Relaxed structures: Pnnm RuP2(010) on Cmcm MgTi2O5(001)

4 cells of RuP2(010) on 3 of MgTi2O5(001), with [102] along [310]; the film is strained by −3.1% and −4.9% in the plane and +1.4% along its normal. The learned potential PET-MAD placed the film on the substrate, for up to three pairs of terminations. DFT then relaxed up to 6 Å on each side of the interface, with the rest of the substrate held and the rest of the film rigid, and the same atoms of each slab alone.

The interface (12 Mg, 60 O, 64 P, 32 Ru and 24 Ti atoms), relaxed in r2SCAN+rVV10:
192
Lattice="5.5974 4.8526 0 -5.5974 4.8526 0 0 0 56" pbc="T T F"
O -1.867 4.427 6.646
O 1.865 4.427 6.646
O -0.001 9.279 6.646
O -1.866 1.772 7.125
O 1.866 1.772 7.125
O 0 6.624 7.125
Ti -0.002 1.22 7.295
Ti -1.868 6.073 7.295
Ti 1.864 6.073 7.295
Ti -1.867 3.481 8.308
Ti 1.864 3.481 8.308
Ti -0.001 8.333 8.308
O 0 3.031 8.386
O -1.866 7.883 8.386
O 1.866 7.883 8.386
O -0.001 0.427 8.934
O -1.867 5.279 8.934
O 1.865 5.279 8.934
O -1.866 2.743 10.24
O 1.866 2.743 10.24
O 0 7.596 10.24
Mg 0 1.929 10.292
Mg -1.866 6.781 10.292
Mg 1.865 6.782 10.292
O 0 0.456 11.616
O -1.866 5.309 11.616
O 1.866 5.309 11.616
O 0 3.044 12.126
Ti -1.866 3.56 12.082
Ti 1.866 3.56 12.082
O -1.866 7.897 12.126
O 1.866 7.897 12.126
Ti 0 8.412 12.082
Ti 0 1.293 13.415
O -1.866 1.808 13.371
O 1.866 1.808 13.371
Ti -1.866 6.145 13.415
Ti 1.866 6.145 13.415
O 0 6.661 13.371
O -1.866 4.396 13.881
O 1.866 4.396 13.881
O 0 9.249 13.881
O 0 2.116 15.241
Mg -1.866 2.945 15.241
Mg 1.866 2.945 15.241
O -1.866 6.968 15.241
O 1.866 6.968 15.241
Mg 0 7.798 15.241
O -1.866 4.396 16.6
O 1.866 4.396 16.6
O 0 9.249 16.6
Ti 0 1.293 17.066
O -1.866 1.808 17.11
O 1.866 1.808 17.11
Ti -1.866 6.145 17.066
Ti 1.866 6.145 17.066
O 0 6.661 17.11
O 0 3.044 18.355
Ti -1.866 3.56 18.399
Ti 1.866 3.56 18.399
O -1.866 7.897 18.355
O 1.866 7.897 18.355
Ti 0 8.412 18.399
O 0 0.456 18.865
O -1.866 5.309 18.865
O 1.866 5.309 18.865
Mg 0.001 1.902 20.237
O -1.865 2.741 20.225
O 1.866 2.742 20.225
Mg -1.867 6.755 20.237
Mg 1.866 6.756 20.236
O -0.001 7.594 20.225
O 0.006 0.449 21.592
O -1.872 5.301 21.592
O 1.866 5.299 21.59
Ti -1.864 3.572 22.031
Ti 1.866 3.571 22.033
Ti -0.002 8.425 22.031
O 0.003 3.043 22.11
O -1.869 7.896 22.11
O 1.866 7.904 22.111
O -1.871 1.787 23.32
O 0.005 6.64 23.318
Ti -0.005 1.292 23.436
O 1.866 1.79 23.361
Ti -1.861 6.144 23.436
Ti 1.865 6.146 23.429
O -1.845 4.39 23.862
O 1.864 4.396 23.86
O -0.02 9.242 23.861
Mg -1.893 2.871 25.072
Mg 1.867 2.913 25.089
Mg 0.025 7.723 25.072
O -0.034 2.084 25.228
O -1.831 6.937 25.228
O 1.864 6.939 25.233
P 0.484 4.666 26.915
P 3.205 4.664 26.918
P -5.163 4.625 26.978
P -2.34 4.627 26.976
Ru -0.925 1.481 27.811
Ru -0.982 6.336 27.809
Ru 1.846 6.378 27.803
Ru -3.754 6.298 27.869
P 0.454 3.192 28.526
P 3.235 3.191 28.527
P -2.339 3.178 28.554
P 0.432 8.03 28.555
P -0.945 5.628 29.926
P 1.845 5.639 29.917
P 4.635 5.628 29.928
P -3.752 5.623 29.97
Ru -2.347 3.965 30.748
Ru 0.448 3.975 30.738
Ru 3.242 3.974 30.738
Ru 0.441 8.817 30.749
P -0.946 2.304 31.504
P 1.845 2.318 31.516
P -0.961 7.156 31.503
P 1.845 7.153 31.504
P -5.152 4.731 32.956
P -2.353 4.731 32.956
P 0.445 4.731 32.956
P 3.244 4.731 32.956
Ru -0.954 1.542 33.73
Ru -3.753 6.395 33.73
Ru -0.954 6.395 33.73
Ru 1.845 6.395 33.73
P -2.353 3.207 34.51
P 0.445 3.207 34.51
P 3.244 3.207 34.51
P 0.445 8.059 34.51
P -3.751 5.633 35.942
P -0.952 5.633 35.942
P 1.847 5.633 35.942
P 4.645 5.633 35.942
Ru -2.352 3.968 36.719
Ru 0.447 3.968 36.719
Ru 3.245 3.968 36.719
Ru 0.447 8.821 36.719
P -0.953 2.305 37.496
P 1.846 2.305 37.496
P -0.953 7.158 37.496
P 1.846 7.158 37.496
P -5.152 4.731 38.929
P -2.353 4.731 38.929
P 0.445 4.731 38.929
P 3.244 4.731 38.929
Ru -0.954 1.542 39.703
Ru -3.753 6.395 39.703
Ru -0.954 6.395 39.703
Ru 1.845 6.395 39.703
P -2.353 3.207 40.483
P 0.445 3.207 40.483
P 3.244 3.207 40.483
P 0.445 8.059 40.483
P -3.751 5.633 41.916
P -0.952 5.633 41.916
P 1.847 5.633 41.916
P 4.645 5.633 41.916
Ru -2.352 3.968 42.692
Ru 0.447 3.968 42.692
Ru 3.245 3.968 42.692
Ru 0.447 8.821 42.692
P -0.953 2.305 43.469
P 1.846 2.305 43.469
P -0.953 7.158 43.469
P 1.846 7.158 43.469
P -5.149 4.728 44.919
P -2.351 4.728 44.919
P 0.448 4.728 44.919
P 3.247 4.728 44.919
Ru -0.952 1.538 45.664
Ru -3.75 6.39 45.664
Ru -0.952 6.39 45.664
Ru 1.847 6.39 45.664
P -2.351 3.189 46.485
P 0.447 3.189 46.485
P 3.246 3.189 46.485
P 0.447 8.042 46.485
P -3.749 5.611 47.872
P -0.951 5.611 47.872
P 1.848 5.611 47.872
P 4.647 5.611 47.872
Ru -2.353 3.938 48.58
Ru 0.446 3.938 48.58
Ru 3.244 3.938 48.58
Ru 0.446 8.79 48.58
P -0.95 2.229 49.477
P 1.849 2.229 49.477
P -0.95 7.081 49.477
P 1.849 7.081 49.477

The strained slab of Pnnm RuP2(010) alone (64 P and 32 Ru atoms), relaxed in r2SCAN+rVV10:
96
Lattice="5.5974 4.8526 0 -5.5974 4.8526 0 0 0 35.84" pbc="T T F"
P -5.153 4.659 6.584
P -2.354 4.659 6.584
P 0.444 4.659 6.584
P 3.243 4.659 6.584
Ru -0.955 1.482 7.576
Ru -3.754 6.334 7.576
Ru -0.955 6.334 7.576
Ru 1.844 6.334 7.576
P -2.355 3.204 8.22
P 0.444 3.204 8.22
P 3.243 3.204 8.22
P 0.444 8.057 8.22
P -3.754 5.633 9.661
P -0.956 5.633 9.661
P 1.843 5.633 9.661
P 4.642 5.633 9.661
Ru -2.355 3.976 10.455
Ru 0.444 3.976 10.455
Ru 3.243 3.977 10.455
Ru 0.444 8.829 10.455
P -0.956 2.315 11.222
P 1.843 2.315 11.222
P -0.956 7.168 11.222
P 1.843 7.168 11.222
P -5.153 4.732 12.668
P -2.354 4.732 12.668
P 0.444 4.732 12.668
P 3.243 4.732 12.668
Ru -0.955 1.543 13.442
Ru -3.754 6.396 13.442
Ru -0.955 6.396 13.442
Ru 1.844 6.396 13.442
P -2.354 3.208 14.222
P 0.444 3.208 14.222
P 3.243 3.208 14.222
P 0.444 8.06 14.222
P -3.752 5.634 15.654
P -0.953 5.634 15.654
P 1.846 5.634 15.654
P 4.644 5.634 15.654
Ru -2.353 3.969 16.43
Ru 0.446 3.969 16.43
Ru 3.245 3.969 16.43
Ru 0.446 8.821 16.43
P -0.954 2.306 17.208
P 1.845 2.306 17.208
P -0.954 7.159 17.208
P 1.845 7.159 17.208
P -5.153 4.732 18.641
P -2.354 4.732 18.641
P 0.444 4.732 18.641
P 3.243 4.732 18.641
Ru -0.955 1.543 19.415
Ru -3.754 6.396 19.415
Ru -0.955 6.396 19.415
Ru 1.844 6.396 19.415
P -2.354 3.208 20.195
P 0.444 3.208 20.195
P 3.243 3.208 20.195
P 0.444 8.06 20.195
P -3.752 5.634 21.627
P -0.953 5.634 21.627
P 1.846 5.634 21.627
P 4.644 5.634 21.627
Ru -2.353 3.969 22.404
Ru 0.446 3.969 22.404
Ru 3.245 3.969 22.404
Ru 0.446 8.821 22.404
P -0.954 2.306 23.181
P 1.845 2.306 23.181
P -0.954 7.159 23.181
P 1.845 7.159 23.181
P -5.15 4.729 24.631
P -2.351 4.729 24.631
P 0.447 4.729 24.631
P 3.246 4.729 24.631
Ru -0.953 1.539 25.375
Ru -3.751 6.391 25.375
Ru -0.952 6.391 25.375
Ru 1.846 6.391 25.375
P -2.352 3.19 26.197
P 0.446 3.19 26.197
P 3.245 3.19 26.197
P 0.446 8.043 26.197
P -3.75 5.611 27.584
P -0.952 5.611 27.584
P 1.847 5.611 27.584
P 4.646 5.611 27.584
Ru -2.354 3.939 28.292
Ru 0.445 3.939 28.292
Ru 3.243 3.939 28.292
Ru 0.445 8.791 28.292
P -0.951 2.229 29.189
P 1.848 2.229 29.189
P -0.951 7.082 29.189
P 1.848 7.082 29.189

The interface (12 Mg, 60 O, 64 P, 32 Ru and 24 Ti atoms), relaxed in r2SCAN+rVV10:
192
Lattice="5.5974 4.8526 0 -5.5974 4.8526 0 0 0 56" pbc="T T F"
O -1.865 2.626 6.692
O 1.867 2.626 6.692
O 0.001 7.479 6.692
Mg 0 2.023 6.817
Mg -1.866 6.875 6.817
Mg 1.865 6.875 6.817
O -0.001 0.435 7.909
O -1.867 5.288 7.909
O 1.864 5.288 7.909
Ti -1.867 3.538 8.387
Ti 1.865 3.538 8.387
Ti -0.001 8.39 8.387
O -0.002 3.073 8.543
O -1.867 7.925 8.543
O 1.864 7.925 8.543
O -1.867 1.778 9.72
O 1.865 1.778 9.72
O -0.001 6.631 9.72
Ti 0.002 1.262 9.787
Ti -1.864 6.115 9.787
Ti 1.868 6.115 9.787
O -1.865 4.399 10.231
O 1.866 4.399 10.231
O 0 9.252 10.231
O 0 2.116 11.591
Mg -1.866 2.945 11.591
Mg 1.866 2.945 11.591
O -1.866 6.968 11.591
O 1.866 6.968 11.591
Mg 0 7.798 11.591
O -1.866 4.396 12.951
O 1.866 4.396 12.951
O 0 9.249 12.951
Ti 0 1.293 13.417
Ti -1.866 6.145 13.417
Ti 1.866 6.145 13.417
O -1.866 1.808 13.461
O 1.866 1.808 13.461
O 0 6.661 13.461
O 0 3.044 14.706
O -1.866 7.897 14.706
O 1.866 7.897 14.706
Ti -1.866 3.56 14.75
Ti 1.866 3.56 14.75
Ti 0 8.412 14.75
O 0 0.456 15.216
O -1.866 5.309 15.216
O 1.866 5.309 15.216
Mg 0 1.907 16.576
O -1.866 2.737 16.576
O 1.866 2.737 16.576
Mg -1.866 6.76 16.576
Mg 1.866 6.76 16.576
O 0 7.589 16.576
O 0 0.456 17.935
O -1.866 5.309 17.935
O 1.866 5.309 17.935
O 0 3.044 18.445
Ti -1.866 3.56 18.401
Ti 1.866 3.56 18.401
O -1.866 7.897 18.445
O 1.866 7.897 18.445
Ti 0 8.412 18.401
Ti 0 1.293 19.735
O -1.866 1.808 19.691
O 1.866 1.808 19.691
Ti -1.866 6.145 19.735
Ti 1.866 6.145 19.735
O 0 6.661 19.691
O -1.866 4.396 20.2
O 1.866 4.396 20.2
O 0 9.249 20.2
Mg -1.882 2.928 21.534
Mg 0.016 7.78 21.534
O 0.009 2.125 21.565
Mg 1.866 2.969 21.579
O 1.866 6.92 21.565
O -1.876 6.978 21.565
O -1.969 4.465 22.833
O 0.102 9.318 22.833
O 1.866 4.396 22.992
Ti -0.014 1.37 23.423
O -1.887 1.765 23.383
Ti 1.865 6.149 23.448
Ti -1.852 6.222 23.423
O 0.02 6.618 23.383
O 1.865 1.78 23.523
O -0.058 3.132 24.387
O -1.809 7.985 24.387
Ti -1.88 3.621 24.491
O 1.865 7.945 24.48
Ti 0.014 8.474 24.492
Ti 1.865 3.524 24.737
O -0.125 0.419 25.218
O -1.742 5.271 25.218
O 1.865 5.209 25.36
P -2.245 2.504 26.872
P 0.378 7.356 26.872
P 0.621 2.475 26.953
P -2.488 7.328 26.953
Ru 1.865 5.721 27.645
Ru -0.882 0.815 27.705
Ru -0.985 5.668 27.705
Ru -3.732 5.567 27.861
P 0.483 4.021 28.448
P 3.247 4.021 28.448
P -2.297 3.926 28.476
P 0.43 8.779 28.476
P -0.921 1.52 29.829
P -0.947 6.373 29.829
P 1.865 6.384 29.803
P -3.733 6.355 29.913
Ru -2.325 3.158 30.663
Ru 0.467 3.196 30.655
Ru 3.263 3.196 30.655
Ru 0.458 8.011 30.663
P -0.942 4.847 31.413
P 4.672 4.847 31.413
P 1.865 4.865 31.399
P -3.733 4.813 31.452
P -2.333 2.417 32.87
P 0.466 2.417 32.87
P -2.333 7.269 32.87
P 0.466 7.269 32.87
Ru -3.732 5.606 33.645
Ru -0.934 5.606 33.645
Ru 1.865 5.606 33.645
Ru 4.664 5.606 33.645
P -2.333 3.941 34.425
P 0.466 3.941 34.425
P 3.265 3.941 34.425
P 0.466 8.794 34.425
P -0.932 1.515 35.857
P -3.73 6.368 35.857
P -0.932 6.368 35.857
P 1.867 6.368 35.857
Ru -2.332 3.18 36.633
Ru 0.467 3.18 36.633
Ru 3.266 3.18 36.633
Ru 0.467 8.033 36.633
P -3.731 4.843 37.411
P -0.933 4.843 37.411
P 1.866 4.843 37.411
P 4.665 4.843 37.411
P -2.333 2.417 38.844
P 0.466 2.417 38.844
P -2.333 7.269 38.844
P 0.466 7.269 38.844
Ru -3.732 5.606 39.618
Ru -0.934 5.606 39.618
Ru 1.865 5.606 39.618
Ru 4.664 5.606 39.618
P -2.333 3.941 40.398
P 0.466 3.941 40.398
P 3.265 3.941 40.398
P 0.466 8.794 40.398
P -0.932 1.515 41.83
P -3.73 6.368 41.83
P -0.932 6.368 41.83
P 1.867 6.368 41.83
Ru -2.332 3.18 42.606
Ru 0.467 3.18 42.606
Ru 3.266 3.18 42.606
Ru 0.467 8.033 42.606
P -3.731 4.843 43.384
P -0.933 4.843 43.384
P 1.866 4.843 43.384
P 4.665 4.843 43.384
P -2.33 2.42 44.834
P 0.468 2.42 44.834
P -2.33 7.273 44.834
P 0.469 7.273 44.834
Ru -3.73 5.61 45.578
Ru -0.931 5.61 45.578
Ru 1.867 5.61 45.578
Ru 4.666 5.61 45.578
P -2.331 3.958 46.4
P 0.468 3.958 46.4
P 3.266 3.959 46.4
P 0.468 8.811 46.4
P -0.93 1.537 47.787
P -3.729 6.39 47.787
P -0.93 6.39 47.787
P 1.869 6.39 47.787
Ru -2.333 3.21 48.495
Ru 0.466 3.21 48.495
Ru 3.265 3.21 48.495
Ru 0.466 8.063 48.495
P -3.728 4.919 49.392
P -0.93 4.919 49.392
P 1.869 4.919 49.392
P 4.668 4.919 49.392
